Relaxed point defects in AsSi3Ni12 (Im-3m)

Each is one defect in a periodic cell, named by the atoms that it adds and removes. Nearby atoms may have rearranged, and its site needn't be the most stable one. Unless it was free, the lattice is the bulk crystal's, which may come from another functional.

One interstitial C atom (As4CNi48Si12), relaxed in r2SCAN with the lattice free:
65
Lattice="-0.0029 6.9707 6.9522 -0.0016 6.9685 -6.9501 -7.1421 0.0011 -6.9505" pbc="T T T"
Ni -5.378 5.627 -10.461
Ni -5.375 8.372 -10.448
Ni -7.111 5.202 -8.722
Ni -3.584 5.261 -8.695
Ni -7.111 8.75 -8.719
Ni -3.585 8.691 -8.686
Ni -5.347 6.977 -8.388
Ni -5.32 4.858 -6.978
Ni -1.802 5.242 -6.965
Si -3.504 6.977 -6.975
Ni -1.802 8.709 -6.961
Ni -5.321 9.069 -6.956
Ni -5.32 2.223 -6.929
As -0.138 6.932 -6.915
Ni -5.318 11.814 -6.943
Ni -5.347 6.955 -5.589
Ni -7.107 1.791 -5.22
Ni -7.111 5.21 -5.21
Ni -3.583 5.262 -5.245
Ni -1.796 6.977 -5.184
Ni -7.111 8.741 -5.197
Ni -3.587 8.682 -5.234
Ni -7.111 12.178 -5.214
Ni -5.347 3.518 -4.866
Ni -5.351 10.449 -4.869
As -3.482 3.494 -3.48
Si -0.111 3.537 -3.534
Ni -1.76 5.228 -3.493
Ni -5.374 5.614 -3.477
Si -3.447 6.932 -3.53
Si -0.079 6.989 -3.489
Ni -5.375 8.25 -3.525
Ni -1.752 8.731 -3.493
As -3.416 10.508 -3.538
Si -0.05 10.463 -3.478
Ni -5.349 10.512 -2.187
Ni -5.348 3.496 -2.067
Ni -0.029 1.791 -1.781
Ni -7.111 5.211 -1.759
Ni -1.784 6.968 -1.795
C -5.349 8.722 -1.751
Ni -1.768 3.503 -1.708
Ni -3.584 5.271 -1.732
Ni -3.523 8.68 -1.723
Ni -1.752 10.466 -1.704
Ni -5.348 6.931 -1.316
Si -3.473 3.482 -0.014
Si -0.106 3.54 0.026
Ni -1.793 5.243 -0.011
Si -3.441 6.935 0.03
As -0.07 6.978 -0.024
Ni -1.778 8.708 -0.002
Si -3.418 10.507 0.028
Si -0.043 10.453 -0.013
Ni -5.346 6.994 1.367
Ni -1.756 3.494 1.68
Ni -3.586 5.265 1.712
Ni -3.586 8.703 1.695
Ni -1.748 10.464 1.682
Ni -1.807 6.978 1.766
Si -0.137 6.935 3.421
Ni -1.778 8.734 3.45
Ni -1.751 5.23 3.461
Si -3.512 6.989 3.461
Ni -1.804 6.977 5.152
